Relaxed surfaces of Cs2HfGe2O6 (R-3m)

Miller indices refer to the conventional cell with roughly a = 5.9 Å, c = 18.9 Å. A slab's termination, or an adsorbate's site, needn't be the most stable one. Unless it was free, the lattice is the bulk crystal's, which may come from another functional.

A (0001) slab (4 Cs, 4 Ge, 2 Hf and 12 O atoms), relaxed in r2SCAN+rVV10:
22
Lattice="5.8927 0 0 -2.9463 5.1032 0 0 0 26.2686" pbc="T T F"
Cs 0 0 8.081
Ge 2.946 1.701 8.454
O 2.946 0.031 9.024
O 1.5 2.536 9.024
O 4.393 2.536 9.024
Hf 0 3.402 10.163
O 0 1.677 11.345
O -1.494 4.264 11.345
O 1.494 4.264 11.345
Ge 0 0 11.896
Cs 2.946 1.701 12.153
Cs 0 3.402 14.116
Ge 0 0 14.372
O 1.453 0.839 14.923
O 4.44 0.839 14.923
O 2.946 3.426 14.923
Hf 2.946 1.701 16.106
O -1.447 2.567 17.245
O 1.447 2.567 17.245
O 0 5.073 17.245
Ge 0 3.402 17.815
Cs 0 0 18.188

A (01-15) slab (8 Cs, 8 Ge, 4 Hf and 24 O atoms), relaxed in r2SCAN+rVV10:
44
Lattice="5.8927 0 0 2.9463 10.3679 0 0 0 27.072" pbc="T T F"
O 2.946 3.539 8.253
Cs 5.893 3.972 8.303
Ge 5.893 8.097 8.686
O 4.415 9.061 8.773
O 7.371 9.061 8.773
Cs 2.946 6.369 9.274
Hf 2.946 10.316 9.405
O 1.441 1.406 9.548
O 4.452 1.406 9.548
Ge 2.946 2.387 9.512
O 5.893 6.956 10.071
O 2.946 9.692 11.247
O 1.511 4.809 11.52
O 4.382 4.809 11.52
Ge 2.946 3.753 11.589
Cs 5.893 10.174 11.81
Hf 5.893 6.124 12.001
Cs 5.893 2.362 12.432
O 4.414 7.555 12.535
O 7.371 7.555 12.535
Ge 2.946 8.506 12.585
O 2.946 2.838 13.128
O 5.893 5.338 13.944
O 1.468 0.622 14.537
O 4.425 0.622 14.537
Ge 2.946 10.039 14.487
Cs 2.946 5.815 14.64
Hf 2.946 2.053 15.071
Cs 5.893 8.37 15.262
Ge 5.893 4.424 15.483
O 1.436 3.368 15.552
O 4.457 3.368 15.552
O 2.946 8.852 15.826
O 2.946 1.22 17.001
O 4.387 6.771 17.524
O 7.398 6.771 17.524
Ge 5.893 5.79 17.56
Hf 2.946 8.228 17.667
Cs 5.893 1.808 17.798
O 4.415 9.483 18.299
O 7.371 9.483 18.299
Ge 2.946 0.079 18.386
Cs 2.946 4.205 18.769
O 5.893 4.638 18.819

A (01-18) slab (12 Cs, 12 Ge, 6 Hf and 36 O atoms), relaxed in r2SCAN+rVV10:
66
Lattice="5.8927 0 0 0 14.844 0 0 0 28.3845" pbc="T T F"
O 1.507 5.067 8.305
O 4.386 5.067 8.305
Cs 2.946 2.253 8.479
Ge 0 4.372 8.675
O 0 9.911 8.868
Cs 2.946 10.475 9.085
O 0 2.77 9.21
Hf 2.946 6.264 9.356
O 1.467 7.538 9.721
O 4.425 7.538 9.721
Ge 0 8.586 9.933
Ge 2.946 14.164 9.972
O 1.524 0.428 10.469
O 4.369 0.428 10.469
Cs 0 12.579 10.492
O 2.946 5.259 10.984
Hf 0 1.527 11.123
O 2.946 12.932 11.38
O 1.455 2.991 11.801
O 4.438 2.991 11.801
Cs 0 5.668 11.902
Ge 2.946 3.839 12.126
Ge 0 9.493 12.231
O 1.44 10.525 12.318
O 4.453 10.525 12.318
O 0 0.542 12.924
Cs 2.946 7.982 12.867
Hf 2.946 11.777 13.003
Cs 2.946 0.805 13.462
O 0 8.302 13.545
O 1.452 13.018 13.872
O 4.441 13.018 13.872
Ge 0 14.001 14.024
Ge 2.946 4.886 14.361
O 1.495 5.87 14.513
O 4.398 5.87 14.513
O 2.946 10.586 14.839
Cs 0 3.239 14.922
Hf 0 7.111 15.382
O 2.946 3.502 15.461
Cs 0 10.906 15.518
O 1.506 8.363 16.067
O 4.386 8.363 16.067
Ge 2.946 9.395 16.153
Ge 0 0.204 16.258
Cs 2.946 13.22 16.483
O 1.492 1.052 16.584
O 4.401 1.052 16.584
O 0 5.955 17.004
Hf 2.946 2.516 17.261
O 0 13.628 17.4
O 1.423 3.615 17.916
O 4.47 3.615 17.916
Cs 2.946 6.308 17.893
Ge 0 4.723 18.413
Ge 2.946 10.301 18.452
O 1.479 11.35 18.663
O 4.414 11.35 18.663
Hf 0 12.623 19.028
O 2.946 1.274 19.174
Cs 0 8.413 19.3
O 2.946 8.977 19.517
Ge 2.946 14.515 19.71
Cs 0 1.791 19.906
O 1.44 13.821 20.079
O 4.453 13.821 20.079
